Relaxed structures: Fm-3m TiN(100) on I-4 ZnIn2Se4(001)

8 cells of TiN(100) on 2 of ZnIn2Se4(001), with [011] along [010]; the film is strained by −4.7% and −4.7% in the plane and +1.7% along its normal. The learned potential PET-MAD placed the film on the substrate, for up to three pairs of terminations. DFT then relaxed up to 6 Å on each side of the interface, with the rest of the substrate held and the rest of the film rigid, and the same atoms of each slab alone.

The interface (16 In, 48 N, 32 Se, 48 Ti and 8 Zn atoms), relaxed in r2SCAN+rVV10:
152
Lattice="0 5.7044 0 -11.4088 0 0 0 0 48" pbc="T T F"
Se -6.979 1.73 6.979
Se -10.137 3.967 6.972
Se -1.123 1.814 7.162
Se -4.58 3.88 7.155
In -2.841 5.69 7.277
Zn -8.557 2.855 8.433
In -6.036 0.055 8.565
In -11.07 5.643 8.567
Zn -2.853 2.849 8.736
Se -4.12 1.234 10.075
Se -1.585 4.466 10.072
Se -9.683 1.389 10.153
Se -7.427 4.317 10.153
In -5.704 2.852 11.434
In 0 2.852 11.434
Se -7.207 1.229 12.803
Se -1.502 1.229 12.803
Se -9.907 4.476 12.803
Se -4.202 4.476 12.803
Zn -5.704 0 14.321
Zn 0 0 14.321
In -8.557 2.852 14.321
In -2.852 2.852 14.321
Se -10.18 1.502 15.838
Se -4.476 1.502 15.838
Se -6.933 4.202 15.838
Se -1.229 4.202 15.838
In -8.557 0 17.208
In -2.852 0 17.208
Se -7.054 1.624 18.577
Se -1.35 1.624 18.577
Se -10.059 4.081 18.577
Se -4.354 4.081 18.577
In -5.704 0 20.094
In 0 0 20.094
Zn -8.557 2.852 20.094
Zn -2.852 2.852 20.094
Se -9.785 1.35 21.612
Se -4.081 1.35 21.612
Se -7.328 4.354 21.612
Se -1.624 4.354 21.612
In -5.704 2.852 22.981
In 0 2.852 22.981
Se -9.973 4.628 24.241
Se -4.055 4.41 24.266
Se -1.518 1.277 24.352
Se -7.177 1.267 24.456
In -8.708 3.066 25.777
Zn -5.425 5.635 25.783
Zn -0.071 0.051 25.894
In -2.779 2.879 26.003
Se -10.091 1.467 27.329
Se -6.818 4.096 27.259
Se -4.113 1.21 27.402
Se -1.215 4.302 27.43
In -7.34 1.003 27.639
N -11.33 0.009 30.134
Ti -4.199 1.433 30.109
N -2.772 2.86 30.116
Ti -1.344 4.287 30.084
N -8.48 0.005 30.169
N -5.619 0.002 30.164
N -2.771 0.005 30.207
Ti -9.911 1.441 30.171
N -11.33 2.863 30.2
N -8.482 2.867 30.163
N -5.619 2.859 30.191
Ti -7.048 4.278 30.203
Ti -7.045 1.443 30.299
Ti -1.349 1.434 30.269
Ti -9.906 4.288 30.286
Ti -4.195 4.285 30.281
Ti -11.336 0.005 32.309
Ti -8.476 0.012 32.342
Ti -5.619 0.015 32.322
Ti -2.769 0.007 32.347
N -9.907 1.434 32.292
N -4.193 1.435 32.288
N -1.347 1.434 32.302
Ti -11.334 2.863 32.347
Ti -8.476 2.858 32.328
Ti -2.769 2.86 32.303
N -9.903 4.288 32.312
N -7.048 4.287 32.299
N -4.197 4.286 32.309
N -1.348 4.286 32.285
N -7.049 1.434 32.352
Ti -5.62 2.855 32.355
Ti -1.347 1.434 34.432
Ti -9.906 4.286 34.44
Ti -7.05 4.286 34.447
Ti -4.195 4.287 34.434
N -11.329 0.008 34.489
N -8.478 0.008 34.501
N -5.623 0.008 34.498
N -2.772 0.008 34.499
Ti -9.905 1.435 34.45
Ti -7.05 1.433 34.451
Ti -4.195 1.433 34.461
N -11.33 2.861 34.499
N -8.477 2.861 34.498
N -5.623 2.861 34.505
N -2.772 2.861 34.488
Ti -1.347 4.287 34.462
N -9.902 1.434 36.625
N -7.049 1.434 36.625
N -4.197 1.434 36.625
N -1.345 1.434 36.625
N -9.902 4.286 36.625
N -7.049 4.286 36.625
N -4.197 4.286 36.625
N -1.345 4.286 36.625
Ti -11.328 0.009 36.653
Ti -8.476 0.009 36.653
Ti -5.624 0.009 36.653
Ti -2.772 0.009 36.653
Ti -11.328 2.861 36.653
Ti -8.476 2.861 36.653
Ti -5.624 2.861 36.653
Ti -2.772 2.861 36.653
N -11.329 0.007 38.786
N -8.477 0.007 38.786
N -5.625 0.007 38.786
N -2.773 0.007 38.786
Ti -9.905 1.433 38.768
Ti -7.053 1.433 38.768
Ti -4.201 1.433 38.768
Ti -1.348 1.433 38.768
N -11.329 2.859 38.786
N -8.477 2.859 38.786
N -5.625 2.859 38.786
N -2.773 2.859 38.786
Ti -9.905 4.285 38.768
Ti -7.053 4.285 38.768
Ti -4.201 4.285 38.768
Ti -1.348 4.285 38.768
Ti -11.329 0.007 40.812
Ti -8.477 0.007 40.812
Ti -5.625 0.007 40.812
Ti -2.772 0.007 40.812
Ti -11.329 2.859 40.812
Ti -8.477 2.859 40.812
Ti -5.625 2.859 40.812
Ti -2.772 2.859 40.812
N -9.903 1.435 41.05
N -7.051 1.435 41.05
N -4.198 1.435 41.05
N -1.346 1.435 41.05
N -9.903 4.287 41.05
N -7.051 4.287 41.05
N -4.198 4.287 41.05
N -1.346 4.287 41.05

The slab of I-4 ZnIn2Se4(001) alone (16 In, 32 Se and 8 Zn atoms), relaxed in r2SCAN+rVV10:
56
Lattice="0 5.7044 0 -11.4088 0 0 0 0 34.56" pbc="T T F"
Se -6.979 1.73 6.975
Se -10.137 3.967 6.968
Se -1.123 1.814 7.158
Se -4.58 3.88 7.152
In -2.841 5.69 7.273
Zn -8.557 2.855 8.43
In -6.036 0.055 8.561
In -11.07 5.643 8.563
Zn -2.853 2.849 8.733
Se -4.12 1.234 10.072
Se -9.683 1.389 10.15
Se -7.427 4.317 10.149
Se -1.585 4.466 10.069
In -5.704 2.852 11.43
In 0 2.852 11.43
Se -7.207 1.229 12.799
Se -1.502 1.229 12.799
Se -9.907 4.476 12.799
Se -4.202 4.476 12.799
Zn -5.704 0 14.317
Zn 0 0 14.317
In -8.557 2.852 14.317
In -2.852 2.852 14.317
Se -10.18 1.502 15.835
Se -4.476 1.502 15.835
Se -6.933 4.202 15.835
Se -1.229 4.202 15.835
In -8.557 0 17.204
In -2.852 0 17.204
Se -7.054 1.624 18.573
Se -1.35 1.624 18.573
Se -10.059 4.081 18.573
Se -4.354 4.081 18.573
In -5.704 0 20.091
In 0 0 20.091
Zn -8.557 2.852 20.091
Zn -2.852 2.852 20.091
Se -9.785 1.35 21.608
Se -4.081 1.35 21.608
Se -7.328 4.354 21.608
Se -1.624 4.354 21.608
In -5.704 2.852 22.978
In 0 2.852 22.978
Se -3.965 4.357 24.182
Se -10.004 4.698 24.206
Se -7.189 1.316 24.458
Se -1.429 1.339 24.535
In -8.714 3.19 25.729
Zn -5.319 5.517 25.679
Zn -0.038 5.648 26.023
In -2.783 2.959 26.131
Se -6.833 4.225 27.235
In -7.104 1.163 27.458
Se -4.424 1.21 27.466
Se -9.705 1.546 27.466
Se -1.343 4.444 27.594

The strained slab of Fm-3m TiN(100) alone (48 N and 48 Ti atoms), relaxed in r2SCAN+rVV10:
96
Lattice="0 5.7044 0 -11.4088 0 0 0 0 24" pbc="T T F"
N -11.326 0.011 6.526
N -8.474 0.011 6.526
N -5.622 0.011 6.526
N -2.77 0.011 6.526
N -11.326 2.863 6.526
N -8.474 2.863 6.526
N -5.622 2.863 6.526
N -2.77 2.863 6.526
Ti -9.9 1.437 6.736
Ti -7.048 1.437 6.736
Ti -4.196 1.437 6.736
Ti -1.344 1.437 6.736
Ti -9.9 4.289 6.736
Ti -7.048 4.289 6.736
Ti -4.196 4.289 6.736
Ti -1.344 4.289 6.736
Ti -11.327 0.011 8.787
Ti -8.474 0.011 8.786
Ti -5.622 0.011 8.786
Ti -2.77 0.011 8.786
N -9.9 1.437 8.751
N -7.048 1.437 8.751
N -4.196 1.437 8.751
N -1.344 1.437 8.751
Ti -11.327 2.863 8.785
Ti -8.474 2.863 8.786
Ti -5.622 2.863 8.786
Ti -2.77 2.863 8.786
N -9.9 4.289 8.751
N -7.048 4.289 8.751
N -4.196 4.289 8.751
N -1.344 4.289 8.751
N -11.327 0.011 10.937
N -8.474 0.011 10.937
N -5.622 0.011 10.937
N -2.77 0.011 10.937
Ti -9.9 1.437 10.877
Ti -7.048 1.437 10.877
Ti -4.196 1.437 10.877
Ti -1.344 1.437 10.877
N -11.326 2.863 10.937
N -8.474 2.863 10.937
N -5.622 2.863 10.937
N -2.77 2.863 10.937
Ti -9.9 4.289 10.877
Ti -7.048 4.289 10.877
Ti -4.196 4.289 10.877
Ti -1.344 4.289 10.877
Ti -11.327 0.011 13.091
Ti -8.474 0.011 13.091
Ti -5.622 0.011 13.091
Ti -2.77 0.011 13.091
N -9.9 1.436 13.063
N -7.048 1.436 13.063
N -4.195 1.436 13.063
N -1.343 1.436 13.063
Ti -11.327 2.864 13.091
Ti -8.474 2.864 13.091
Ti -5.622 2.864 13.091
Ti -2.77 2.864 13.091
N -9.9 4.288 13.063
N -7.048 4.288 13.063
N -4.195 4.288 13.063
N -1.343 4.288 13.063
N -11.328 0.01 15.224
N -8.476 0.01 15.224
N -5.623 0.01 15.224
N -2.771 0.01 15.224
Ti -9.903 1.436 15.206
Ti -7.051 1.436 15.206
Ti -4.199 1.436 15.206
Ti -1.347 1.436 15.206
N -11.328 2.862 15.224
N -8.476 2.862 15.224
N -5.623 2.862 15.224
N -2.771 2.862 15.224
Ti -9.903 4.288 15.206
Ti -7.051 4.288 15.206
Ti -4.199 4.288 15.206
Ti -1.347 4.288 15.206
Ti -11.327 0.01 17.25
Ti -8.475 0.01 17.25
Ti -5.623 0.01 17.25
Ti -2.77 0.01 17.25
Ti -11.327 2.862 17.25
Ti -8.475 2.862 17.25
Ti -5.623 2.862 17.25
Ti -2.77 2.862 17.25
N -9.901 1.437 17.488
N -7.049 1.437 17.488
N -4.197 1.437 17.488
N -1.344 1.437 17.488
N -9.901 4.29 17.488
N -7.049 4.29 17.488
N -4.197 4.29 17.488
N -1.344 4.29 17.488
